Relaxed structures from a DFT study of interstitial C at the metastable form of the coincidence interface of Al-terminated θ-CuAl2(001) with Ta-terminated WC-type TaN(0001)

They can include metastable forms and reference structures, such as a clean host or a free molecule. Learned potentials proposed many of the starting structures, and made any amorphous part.

A slab (Al62CCu31N45Ta60), relaxed in r2SCAN with the first 48 atoms held:
199
Lattice="6.0007 6.0007 0 -12.0015 6.0007 0 0 0 35.87" pbc="T T F"
N 1.967 2.003 13.746
N -9.244 5.205 13.701
N -1.64 5.608 13.749
N 5.959 5.995 13.748
N -4.458 6.418 13.737
N -7.236 7.208 13.728
N -5.248 9.198 13.729
N -0.849 2.811 13.8
N -3.647 3.6 13.75
N 3.955 4.006 13.758
N -6.449 4.395 13.77
N 1.171 4.793 13.791
N 3.167 6.791 13.792
N 0.359 7.603 13.777
N -2.434 8.411 13.771
Ta -2.058 4.021 15.233
Ta -4.83 4.807 15.187
Ta -7.667 5.622 15.172
Ta -0.032 5.969 15.22
Ta -10.415 6.375 15.155
Ta -2.847 6.792 15.186
Ta 1.994 7.993 15.224
Ta -8.406 8.381 15.191
Ta -3.663 9.628 15.174
Ta -6.42 10.367 15.196
Ta -1.217 1.165 15.271
Ta 0.796 3.179 15.269
Ta 2.786 5.175 15.32
Ta -5.641 7.603 15.251
Ta -0.816 8.777 15.311
Cu -6.507 4.689 17.241
Cu -2.725 8.471 17.238
Cu -9.609 7.434 17.337
Cu -5.468 11.582 17.341
Cu -2.266 2.542 17.418
Cu -0.575 4.23 17.422
Al -4.4 3.554 17.631
Al -8.997 4.958 17.6
Al -4.42 6.395 17.588
Al -1.588 6.365 17.612
Al 1.157 6.792 17.597
Al -7.696 9.639 17.56
Al -7.13 7.01 17.697
Al -5.054 9.099 17.7
Al 0.059 1.906 17.804
Al 1.781 4.058 17.799
Al 3.898 6.176 17.794
Al -0.806 8.773 18.719
Ta -1.244 1.205 6.514
Ta 0.756 3.205 6.514
Ta -2.042 4.003 6.514
Ta -4.841 4.802 6.507
Ta 2.757 5.206 6.515
Ta -7.642 5.603 6.5
Ta -0.041 6.003 6.515
Ta -10.445 6.406 6.503
Ta -2.84 6.802 6.507
Ta -5.642 7.604 6.5
Ta 1.959 8.003 6.515
Ta -8.445 8.406 6.504
Ta -0.84 8.802 6.508
Ta -3.642 9.604 6.5
Ta -6.445 10.406 6.504
N 1.955 2.007 7.98
N -0.843 2.804 7.99
N -3.642 3.602 7.987
N 3.955 4.007 7.981
N -6.442 4.402 7.979
N 1.157 4.805 7.99
N -9.245 5.205 7.973
N -1.641 5.603 7.987
N 5.955 6.007 7.98
N -4.442 6.403 7.978
N 3.157 6.805 7.991
N -7.245 7.206 7.974
N 0.359 7.603 7.988
N -2.441 8.403 7.979
N -5.245 9.206 7.974
Ta -1.239 1.199 9.416
Ta 0.762 3.2 9.416
Ta -2.037 3.998 9.415
Ta -4.837 4.797 9.406
Ta 2.762 5.2 9.417
Ta -7.637 5.598 9.396
Ta -0.036 5.998 9.416
Ta -10.44 6.4 9.399
Ta -2.836 6.798 9.405
Ta -5.637 7.599 9.397
Ta 1.964 7.998 9.416
Ta -8.439 8.401 9.401
Ta -0.836 8.798 9.41
Ta -3.637 9.599 9.396
Ta -6.439 10.401 9.402
N -9.241 5.202 10.847
N 1.957 2.006 10.86
N -0.841 2.802 10.879
N -3.64 3.599 10.87
N 3.957 4.005 10.863
N -6.441 4.397 10.861
N 1.161 4.802 10.88
N -1.638 5.601 10.87
N 5.955 6.005 10.86
N -4.441 6.402 10.858
N 3.16 6.801 10.881
N -7.241 7.203 10.851
N 0.36 7.602 10.876
N -2.436 8.402 10.862
N -5.242 9.202 10.851
Ta -1.239 1.201 12.338
Ta 0.761 3.2 12.336
Ta -2.037 3.999 12.325
Ta -4.84 4.797 12.311
Ta 2.763 5.199 12.34
Ta -7.637 5.597 12.295
Ta -0.035 6 12.329
Ta -10.441 6.402 12.294
Ta -2.837 6.801 12.311
Ta -5.639 7.6 12.303
Ta 1.962 7.996 12.33
Ta -8.439 8.402 12.305
Ta -0.837 8.799 12.333
Ta -3.636 9.598 12.295
Ta -6.441 10.4 12.306
Cu -3.463 1.913 19.326
Cu 0.037 5.404 19.347
Cu -8.819 8.34 19.329
Cu -6.372 10.765 19.316
Cu -5.931 5.187 19.45
Cu -3.212 7.903 19.456
Al -1.904 3.857 19.843
Al -10.264 6.232 19.899
Al -1.155 1.052 20.362
Al 0.894 3.121 20.399
Al -8.293 4.262 20.632
Al -5.144 9.038 20.647
Al 3.767 4.208 20.726
Al -3.877 5.849 20.731
Al 1.902 6.061 20.733
Al -7.079 7.11 20.652
Al -5.187 3.086 20.76
Al -1.125 7.138 20.759
Cu -3.089 2.173 21.654
Cu -0.182 5.079 21.712
Cu -9.175 8.045 21.667
Cu -6.051 11.144 21.66
Cu -6.14 5.115 21.837
Cu -3.146 8.106 21.842
Al -1.063 3.03 22.818
Al 0.822 1.155 22.86
Al 1.882 4.143 22.923
Al 3.852 6.083 22.87
Al -7.099 9.089 22.943
Al -4.099 4.179 23.044
Al -8.197 6.051 23
Al -5.198 7.15 23.023
Al 0.79 7.157 23.01
Al -4.071 10.17 22.99
Al -2.192 6.064 23.055
Al -1.125 9.099 23.053
Cu -3.142 2.094 24.059
Cu -0.134 5.093 24.149
Cu -9.167 8.13 24.077
Cu -6.125 11.121 24.095
Cu -6.145 5.129 24.293
Cu -3.174 8.096 24.261
Al -2.148 4.068 25.101
Al -1.172 1.08 25.212
Al 0.767 3.02 25.26
Al -5.189 3.055 25.288
Al 3.795 4.197 25.286
Al -10.132 6.116 25.272
Al -7.143 7.192 25.259
Al -5.21 9.104 25.279
Al -8.249 4.188 25.409
Al 1.833 6.112 25.354
Al -1.113 7.129 25.369
Al -4.073 6.025 25.472
Cu -9.122 8.174 26.532
Cu -3.254 2.193 26.639
Cu -6.156 11.097 26.593
Cu -0.284 5.053 26.708
Cu -3.201 8.112 26.682
Cu -6.167 5.212 26.818
Cu 3.643 5.999 27.144
Al -0.887 2.416 27.458
Al -2.563 4.402 27.627
Al -8.311 6.125 27.553
Al -6.014 8.01 27.631
Al 1.485 3.714 27.828
Al -10.848 6.868 27.795
Al -4.237 10.221 27.81
Al -4.995 3.213 28.026
Al -1.449 6.837 28.11
Al -1.611 9.558 28.106
Al 1.431 6.423 28.221
Al -7.856 9.839 28.17
Al -4.313 6.081 28.294
C 2.674 4.998 28.714
Al -3.511 8.244 29.411

A slab (Al62Cu31N45Ta60), relaxed in r2SCAN with the first 48 atoms held:
198
Lattice="6.0007 6.0007 0 -12.0015 6.0007 0 0 0 35.87" pbc="T T F"
N 1.967 2.003 13.746
N -9.244 5.205 13.701
N -1.64 5.608 13.749
N 5.959 5.995 13.748
N -4.458 6.418 13.737
N -7.236 7.208 13.728
N -5.248 9.198 13.729
N -0.849 2.811 13.8
N -3.647 3.6 13.75
N 3.955 4.006 13.758
N -6.449 4.395 13.77
N 1.171 4.793 13.791
N 3.167 6.791 13.792
N 0.359 7.603 13.777
N -2.434 8.411 13.771
Ta -2.058 4.021 15.233
Ta -4.83 4.807 15.187
Ta -7.667 5.622 15.172
Ta -0.032 5.969 15.22
Ta -10.415 6.375 15.155
Ta -2.847 6.792 15.186
Ta 1.994 7.993 15.224
Ta -8.406 8.381 15.191
Ta -3.663 9.628 15.174
Ta -6.42 10.367 15.196
Ta -1.217 1.165 15.271
Ta 0.796 3.179 15.269
Ta 2.786 5.175 15.32
Ta -5.641 7.603 15.251
Ta -0.816 8.777 15.311
Cu -6.507 4.689 17.241
Cu -2.725 8.471 17.238
Cu -9.609 7.434 17.337
Cu -5.468 11.582 17.341
Cu -2.266 2.542 17.418
Cu -0.575 4.23 17.422
Al -4.4 3.554 17.631
Al -8.997 4.958 17.6
Al -4.42 6.395 17.588
Al -1.588 6.365 17.612
Al 1.157 6.792 17.597
Al -7.696 9.639 17.56
Al -7.13 7.01 17.697
Al -5.054 9.099 17.7
Al 0.059 1.906 17.804
Al 1.781 4.058 17.799
Al 3.898 6.176 17.794
Al -0.806 8.773 18.719
Ta -1.244 1.205 6.514
Ta 0.756 3.206 6.513
Ta -2.042 4.003 6.514
Ta -4.841 4.802 6.507
Ta 2.757 5.206 6.514
Ta -7.642 5.603 6.5
Ta -0.041 6.003 6.515
Ta -10.445 6.406 6.503
Ta -2.84 6.802 6.507
Ta -5.642 7.604 6.5
Ta 1.959 8.003 6.515
Ta -8.445 8.406 6.504
Ta -0.84 8.802 6.508
Ta -3.642 9.604 6.5
Ta -6.445 10.406 6.504
N 1.955 2.007 7.98
N -0.843 2.805 7.99
N -3.642 3.603 7.987
N 3.955 4.007 7.981
N -6.442 4.402 7.979
N 1.157 4.805 7.99
N -9.245 5.205 7.973
N -1.641 5.603 7.987
N 5.955 6.007 7.98
N -4.442 6.403 7.978
N 3.157 6.805 7.99
N -7.245 7.206 7.973
N 0.358 7.604 7.988
N -2.441 8.404 7.979
N -5.245 9.206 7.974
Ta -1.239 1.2 9.416
Ta 0.762 3.2 9.416
Ta -2.037 3.998 9.414
Ta -4.837 4.797 9.405
Ta 2.762 5.2 9.417
Ta -7.637 5.598 9.396
Ta -0.036 5.998 9.416
Ta -10.44 6.4 9.399
Ta -2.836 6.798 9.405
Ta -5.638 7.599 9.397
Ta 1.964 7.998 9.416
Ta -8.439 8.401 9.401
Ta -0.836 8.798 9.409
Ta -3.637 9.599 9.396
Ta -6.439 10.401 9.402
N -9.241 5.202 10.846
N 1.957 2.007 10.859
N -0.841 2.802 10.879
N -3.64 3.599 10.87
N 3.957 4.005 10.863
N -6.441 4.398 10.861
N 1.161 4.802 10.88
N -1.638 5.602 10.87
N 5.955 6.005 10.86
N -4.441 6.402 10.858
N 3.16 6.801 10.881
N -7.241 7.203 10.851
N 0.36 7.602 10.875
N -2.436 8.402 10.861
N -5.242 9.202 10.851
Ta -1.239 1.201 12.337
Ta 0.761 3.2 12.336
Ta -2.038 3.999 12.325
Ta -4.84 4.798 12.311
Ta 2.763 5.2 12.34
Ta -7.637 5.597 12.295
Ta -0.035 6 12.329
Ta -10.441 6.402 12.293
Ta -2.837 6.801 12.31
Ta -5.639 7.6 12.303
Ta 1.962 7.996 12.33
Ta -8.439 8.402 12.305
Ta -0.837 8.799 12.333
Ta -3.636 9.598 12.295
Ta -6.441 10.401 12.306
Cu -3.451 1.909 19.334
Cu 0.025 5.411 19.338
Cu -8.814 8.337 19.322
Cu -6.381 10.773 19.32
Cu -5.941 5.19 19.452
Cu -3.22 7.916 19.458
Al -1.929 3.874 19.845
Al -10.273 6.229 19.885
Al -1.157 1.065 20.359
Al 0.878 3.114 20.362
Al -8.306 4.265 20.632
Al -5.15 9.041 20.648
Al -5.181 3.093 20.748
Al 3.747 4.21 20.719
Al -3.889 5.852 20.721
Al 1.885 6.055 20.729
Al -7.076 7.108 20.651
Al -1.132 7.145 20.761
Cu -9.193 8.028 21.643
Cu -3.118 2.152 21.68
Cu -0.214 5.061 21.684
Cu -6.081 11.134 21.667
Cu -6.148 5.108 21.841
Cu -3.154 8.107 21.846
Al 0.804 1.14 22.834
Al -1.085 3.016 22.805
Al 1.853 4.13 22.891
Al 3.821 6.08 22.883
Al -7.101 9.055 22.916
Al -8.198 6.04 23.004
Al -2.216 6.068 23.047
Al -5.189 7.127 23.04
Al 0.765 7.157 22.989
Al -4.09 10.169 23.002
Al -4.133 4.164 23.057
Al -1.139 9.103 23.063
Cu -9.191 8.107 24.034
Cu -3.172 2.084 24.089
Cu -0.159 5.087 24.111
Cu -6.163 11.131 24.084
Cu -6.149 5.121 24.304
Cu -3.189 8.097 24.266
Al -2.184 4.092 25.055
Al 0.727 2.995 25.198
Al 3.761 4.172 25.199
Al -1.205 1.104 25.271
Al -10.16 6.1 25.268
Al 1.832 6.074 25.269
Al -7.156 7.204 25.282
Al -5.247 9.122 25.31
Al -5.199 3.064 25.372
Al -8.251 4.203 25.407
Al -1.112 7.129 25.372
Al -4.089 6.04 25.549
Cu -9.191 8.133 26.465
Cu -6.188 11.171 26.546
Cu -3.208 2.156 26.665
Cu -0.323 5.022 26.675
Cu -3.208 8.163 26.678
Cu -6.154 5.217 26.848
Cu 3.508 5.826 27.215
Al -0.778 2.536 27.475
Al 1.8 4.055 27.529
Al -2.594 4.394 27.547
Al -8.325 6.146 27.562
Al -5.685 7.687 27.594
Al -10.872 6.885 27.813
Al -7.522 9.5 27.76
Al -4.325 10.213 27.807
Al 1.15 6.671 27.869
Al -4.972 3.304 28.142
Al -1.594 6.799 28.094
Al -1.622 9.575 28.109
Al -4.286 5.843 28.722
Al -3.527 8.246 29.392

A slab (Al62CCu31N45Ta60), relaxed in r2SCAN with the first 48 atoms held:
199
Lattice="6.0007 6.0007 0 -12.0015 6.0007 0 0 0 35.87" pbc="T T F"
N 1.967 2.003 13.746
N -9.244 5.205 13.701
N -1.64 5.608 13.749
N 5.959 5.995 13.748
N -4.458 6.418 13.737
N -7.236 7.208 13.728
N -5.248 9.198 13.729
N -0.849 2.811 13.8
N -3.647 3.6 13.75
N 3.955 4.006 13.758
N -6.449 4.395 13.77
N 1.171 4.793 13.791
N 3.167 6.791 13.792
N 0.359 7.603 13.777
N -2.434 8.411 13.771
Ta -2.058 4.021 15.233
Ta -4.83 4.807 15.187
Ta -7.667 5.622 15.172
Ta -0.032 5.969 15.22
Ta -10.415 6.375 15.155
Ta -2.847 6.792 15.186
Ta 1.994 7.993 15.224
Ta -8.406 8.381 15.191
Ta -3.663 9.628 15.174
Ta -6.42 10.367 15.196
Ta -1.217 1.165 15.271
Ta 0.796 3.179 15.269
Ta 2.786 5.175 15.32
Ta -5.641 7.603 15.251
Ta -0.816 8.777 15.311
Cu -6.507 4.689 17.241
Cu -2.725 8.471 17.238
Cu -9.609 7.434 17.337
Cu -5.468 11.582 17.341
Cu -2.266 2.542 17.418
Cu -0.575 4.23 17.422
Al -4.4 3.554 17.631
Al -8.997 4.958 17.6
Al -4.42 6.395 17.588
Al -1.588 6.365 17.612
Al 1.157 6.792 17.597
Al -7.696 9.639 17.56
Al -7.13 7.01 17.697
Al -5.054 9.099 17.7
Al 0.059 1.906 17.804
Al 1.781 4.058 17.799
Al 3.898 6.176 17.794
Al -0.806 8.773 18.719
Ta -1.244 1.205 6.514
Ta 0.756 3.206 6.514
Ta -2.042 4.003 6.514
Ta -4.841 4.802 6.507
Ta 2.757 5.206 6.514
Ta -7.642 5.603 6.5
Ta -0.041 6.003 6.515
Ta -10.445 6.406 6.503
Ta -2.84 6.802 6.507
Ta -5.642 7.604 6.5
Ta 1.959 8.003 6.515
Ta -8.445 8.406 6.504
Ta -0.84 8.802 6.508
Ta -3.642 9.604 6.5
Ta -6.445 10.406 6.504
N 1.955 2.007 7.98
N -0.843 2.805 7.99
N -3.642 3.603 7.987
N 3.955 4.007 7.981
N -6.442 4.402 7.979
N 1.157 4.805 7.99
N -9.245 5.205 7.973
N -1.641 5.603 7.987
N 5.955 6.007 7.98
N -4.442 6.403 7.978
N 3.157 6.805 7.99
N -7.245 7.206 7.973
N 0.358 7.604 7.988
N -2.441 8.404 7.979
N -5.245 9.206 7.974
Ta -1.239 1.199 9.416
Ta 0.762 3.2 9.416
Ta -2.037 3.998 9.415
Ta -4.837 4.797 9.405
Ta 2.762 5.2 9.417
Ta -7.637 5.598 9.396
Ta -0.036 5.998 9.416
Ta -10.44 6.4 9.399
Ta -2.836 6.798 9.405
Ta -5.638 7.599 9.397
Ta 1.964 7.998 9.416
Ta -8.439 8.401 9.401
Ta -0.836 8.798 9.409
Ta -3.637 9.599 9.396
Ta -6.439 10.401 9.402
N -9.241 5.201 10.846
N 1.957 2.006 10.859
N -0.841 2.802 10.879
N -3.64 3.599 10.87
N 3.957 4.005 10.863
N -6.441 4.397 10.861
N 1.161 4.802 10.88
N -1.638 5.602 10.87
N 5.956 6.005 10.86
N -4.441 6.402 10.858
N 3.16 6.801 10.881
N -7.241 7.203 10.851
N 0.36 7.602 10.875
N -2.437 8.402 10.861
N -5.242 9.202 10.851
Ta -1.239 1.2 12.337
Ta 0.761 3.2 12.337
Ta -2.038 3.998 12.325
Ta -4.84 4.797 12.311
Ta 2.763 5.199 12.34
Ta -7.637 5.597 12.295
Ta -0.035 6 12.329
Ta -10.441 6.402 12.293
Ta -2.837 6.801 12.311
Ta -5.639 7.6 12.303
Ta 1.962 7.997 12.33
Ta -8.439 8.402 12.305
Ta -0.837 8.799 12.333
Ta -3.636 9.598 12.295
Ta -6.441 10.4 12.306
Cu 0.048 5.408 19.341
Cu -8.837 8.351 19.328
Cu -6.383 10.784 19.32
Cu -3.447 1.927 19.363
Cu -5.937 5.196 19.443
Cu -3.227 7.877 19.438
Al -1.901 3.869 19.838
Al -10.27 6.223 19.892
Al -1.167 1.067 20.38
Al 0.88 3.115 20.375
Al -8.303 4.272 20.588
Al -7.095 7.128 20.637
Al -5.147 9.059 20.628
Al 3.754 4.219 20.731
Al -3.873 5.817 20.728
Al 1.904 6.05 20.74
Al -1.126 7.129 20.748
Al -5.195 3.089 20.767
Cu -3.116 2.145 21.742
Cu -0.204 5.036 21.691
Cu -9.2 8.044 21.668
Cu -6.072 11.155 21.67
Cu -6.158 5.132 21.815
Cu -3.154 8.124 21.801
Al 0.801 1.161 22.871
Al -1.093 3.038 22.928
Al 1.868 4.134 22.922
Al 3.857 6.097 22.939
Al -7.084 9.061 22.903
Al -2.223 6.032 22.997
Al -8.219 6.063 22.967
Al -5.168 7.151 22.975
Al 0.771 7.18 22.975
Al -1.126 9.121 22.98
Al -4.088 10.164 22.969
Al -4.127 4.18 23.062
Cu -0.152 5.089 24.11
Cu -9.176 8.137 24.102
Cu -6.128 11.112 24.116
Cu -3.169 2.117 24.15
Cu -3.141 8.118 24.209
Cu -6.15 5.152 24.258
Al 3.848 4.162 25.178
Al -10.113 6.068 25.178
Al -7.167 7.193 25.206
Al -1.04 7.153 25.154
Al -1.093 1.166 25.289
Al 0.79 3.086 25.297
Al -2.216 4.173 25.272
Al 1.905 6.043 25.289
Al -5.178 9.043 25.274
Al -5.223 3.132 25.403
Al -8.174 4.173 25.402
Al -4.09 6.095 25.43
Cu -3.239 2.149 26.586
Cu -0.107 5.205 26.632
Cu -2.921 8.066 26.623
Cu -6.103 10.987 26.645
Cu -9.114 8.341 26.696
Cu -6.18 5.295 26.765
Al -8.572 6.108 27.412
Al 0.83 1.127 27.523
Al -6.65 8.416 27.48
Al -1.184 3.103 27.585
Al -2.31 5.687 27.679
Cu 4.446 6.695 27.707
Al -0.436 7.559 27.682
Al -4.178 9.902 27.751
Al 3.816 4.421 27.947
Al 1.301 3.75 27.981
Al -4.391 4.026 27.985
Al 2.001 6.338 28.12
Al -4.694 6.853 28.094
Al -7.556 3.909 28.234
C 1.35 8.143 28.232
Al -2.641 7.876 29.321

A slab (Al62CCu31N45Ta60), relaxed in r2SCAN with the first 48 atoms held:
199
Lattice="6.0007 6.0007 0 -12.0015 6.0007 0 0 0 35.87" pbc="T T F"
N 1.967 2.003 13.746
N -9.244 5.205 13.701
N -1.64 5.608 13.749
N 5.959 5.995 13.748
N -4.458 6.418 13.737
N -7.236 7.208 13.728
N -5.248 9.198 13.729
N -0.849 2.811 13.8
N -3.647 3.6 13.75
N 3.955 4.006 13.758
N -6.449 4.395 13.77
N 1.171 4.793 13.791
N 3.167 6.791 13.792
N 0.359 7.603 13.777
N -2.434 8.411 13.771
Ta -2.058 4.021 15.233
Ta -4.83 4.807 15.187
Ta -7.667 5.622 15.172
Ta -0.032 5.969 15.22
Ta -10.415 6.375 15.155
Ta -2.847 6.792 15.186
Ta 1.994 7.993 15.224
Ta -8.406 8.381 15.191
Ta -3.663 9.628 15.174
Ta -6.42 10.367 15.196
Ta -1.217 1.165 15.271
Ta 0.796 3.179 15.269
Ta 2.786 5.175 15.32
Ta -5.641 7.603 15.251
Ta -0.816 8.777 15.311
Cu -6.507 4.689 17.241
Cu -2.725 8.471 17.238
Cu -9.609 7.434 17.337
Cu -5.468 11.582 17.341
Cu -2.266 2.542 17.418
Cu -0.575 4.23 17.422
Al -4.4 3.554 17.631
Al -8.997 4.958 17.6
Al -4.42 6.395 17.588
Al -1.588 6.365 17.612
Al 1.157 6.792 17.597
Al -7.696 9.639 17.56
Al -7.13 7.01 17.697
Al -5.054 9.099 17.7
Al 0.059 1.906 17.804
Al 1.781 4.058 17.799
Al 3.898 6.176 17.794
Al -0.806 8.773 18.719
Ta -1.244 1.205 6.514
Ta 0.756 3.206 6.514
Ta -2.042 4.003 6.514
Ta -4.841 4.802 6.507
Ta 2.757 5.206 6.515
Ta -7.642 5.603 6.5
Ta -0.041 6.003 6.515
Ta -10.445 6.406 6.503
Ta -2.84 6.802 6.507
Ta -5.642 7.604 6.5
Ta 1.959 8.003 6.515
Ta -8.445 8.406 6.504
Ta -0.84 8.802 6.508
Ta -3.642 9.604 6.5
Ta -6.445 10.406 6.504
N 1.955 2.007 7.98
N -0.843 2.805 7.99
N -3.642 3.603 7.987
N 3.955 4.007 7.981
N -6.442 4.402 7.979
N 1.157 4.805 7.99
N -9.245 5.205 7.973
N -1.641 5.603 7.987
N 5.955 6.007 7.98
N -4.442 6.403 7.978
N 3.157 6.805 7.991
N -7.245 7.206 7.974
N 0.358 7.604 7.988
N -2.441 8.404 7.979
N -5.245 9.206 7.974
Ta -1.239 1.199 9.416
Ta 0.762 3.2 9.416
Ta -2.037 3.998 9.415
Ta -4.837 4.797 9.406
Ta 2.762 5.2 9.417
Ta -7.637 5.598 9.396
Ta -0.036 5.998 9.416
Ta -10.44 6.4 9.399
Ta -2.836 6.798 9.406
Ta -5.637 7.599 9.397
Ta 1.964 7.998 9.416
Ta -8.439 8.401 9.401
Ta -0.836 8.798 9.41
Ta -3.637 9.599 9.396
Ta -6.439 10.401 9.402
N -9.241 5.202 10.847
N 1.957 2.007 10.859
N -0.841 2.802 10.879
N -3.64 3.599 10.87
N 3.957 4.005 10.863
N -6.441 4.398 10.861
N 1.161 4.802 10.88
N -1.638 5.602 10.87
N 5.955 6.005 10.86
N -4.441 6.402 10.858
N 3.16 6.801 10.881
N -7.241 7.203 10.851
N 0.36 7.602 10.875
N -2.436 8.402 10.861
N -5.242 9.202 10.851
Ta -1.239 1.201 12.338
Ta 0.761 3.2 12.337
Ta -2.037 3.999 12.325
Ta -4.84 4.798 12.311
Ta 2.762 5.2 12.34
Ta -7.637 5.597 12.295
Ta -0.035 6 12.329
Ta -10.441 6.402 12.294
Ta -2.837 6.801 12.311
Ta -5.639 7.6 12.303
Ta 1.962 7.997 12.33
Ta -8.439 8.402 12.305
Ta -0.837 8.799 12.333
Ta -3.636 9.598 12.295
Ta -6.441 10.401 12.306
Cu -3.44 1.907 19.349
Cu -8.811 8.329 19.331
Cu -6.39 10.777 19.302
Cu 0.045 5.4 19.351
Cu -3.218 7.876 19.441
Cu -5.931 5.165 19.452
Al -1.914 3.866 19.874
Al -10.258 6.217 19.891
Al -1.148 1.066 20.355
Al 0.89 3.098 20.381
Al -8.296 4.267 20.603
Al -5.152 9.048 20.613
Al 3.774 4.196 20.73
Al -3.89 5.824 20.738
Al 1.912 6.039 20.741
Al -7.064 7.096 20.663
Al -5.179 3.069 20.763
Al -1.132 7.127 20.754
Cu -6.04 11.168 21.63
Cu -3.094 2.134 21.709
Cu -0.186 5.049 21.702
Cu -9.171 8.037 21.673
Cu -6.151 5.082 21.846
Cu -3.163 8.107 21.807
Al 0.837 1.176 22.883
Al -1.078 3.046 22.878
Al 1.892 4.126 22.925
Al 3.873 6.069 22.884
Al -7.039 9.033 22.888
Al -4.05 10.201 22.922
Al -8.174 6.039 23.006
Al -2.237 6.011 23.006
Al -5.195 7.077 23.004
Al 0.782 7.133 23
Al -1.154 9.089 23.038
Al -4.116 4.147 23.056
Cu -6.111 11.16 24.037
Cu -3.103 2.049 24.096
Cu -0.166 5.077 24.113
Cu -9.126 8.115 24.108
Cu -3.205 8.092 24.211
Cu -6.191 5.052 24.383
Al 3.868 4.173 25.134
Al -5.229 9.179 25.139
Al -0.991 1.193 25.238
Al -5.156 2.924 25.246
Al -7.096 7.218 25.22
Al 0.887 3.102 25.281
Al -2.183 4.101 25.304
Al -9.992 6.064 25.265
Al -1.218 7.092 25.253
Al -4.135 5.954 25.368
Al 1.846 5.983 25.417
Al -2.218 9.996 25.52
Cu -3.113 1.992 26.44
Cu -6.119 11.2 26.525
Cu -0.267 5.146 26.587
Cu -3.626 8.008 26.641
Cu -8.869 8.264 26.765
Cu -6.137 4.249 27.096
Al 1.025 1.23 27.548
Al -8.02 5.94 27.54
Al 0.16 7.551 27.529
Al -6.302 8.59 27.517
Al -2.329 6.144 27.684
Al -4.18 10.381 27.695
Al 3.936 4.534 27.845
Cu -1.371 0.836 27.853
Al -1.011 3.235 27.861
Al -3.773 3.851 27.911
Al 1.476 3.933 27.856
Al -5.057 6.192 28.055
Al -1.932 9.039 28.248
C -2.63 2.331 28.477
Al 2.296 6.686 28.63
Al -4.146 8.224 29.335
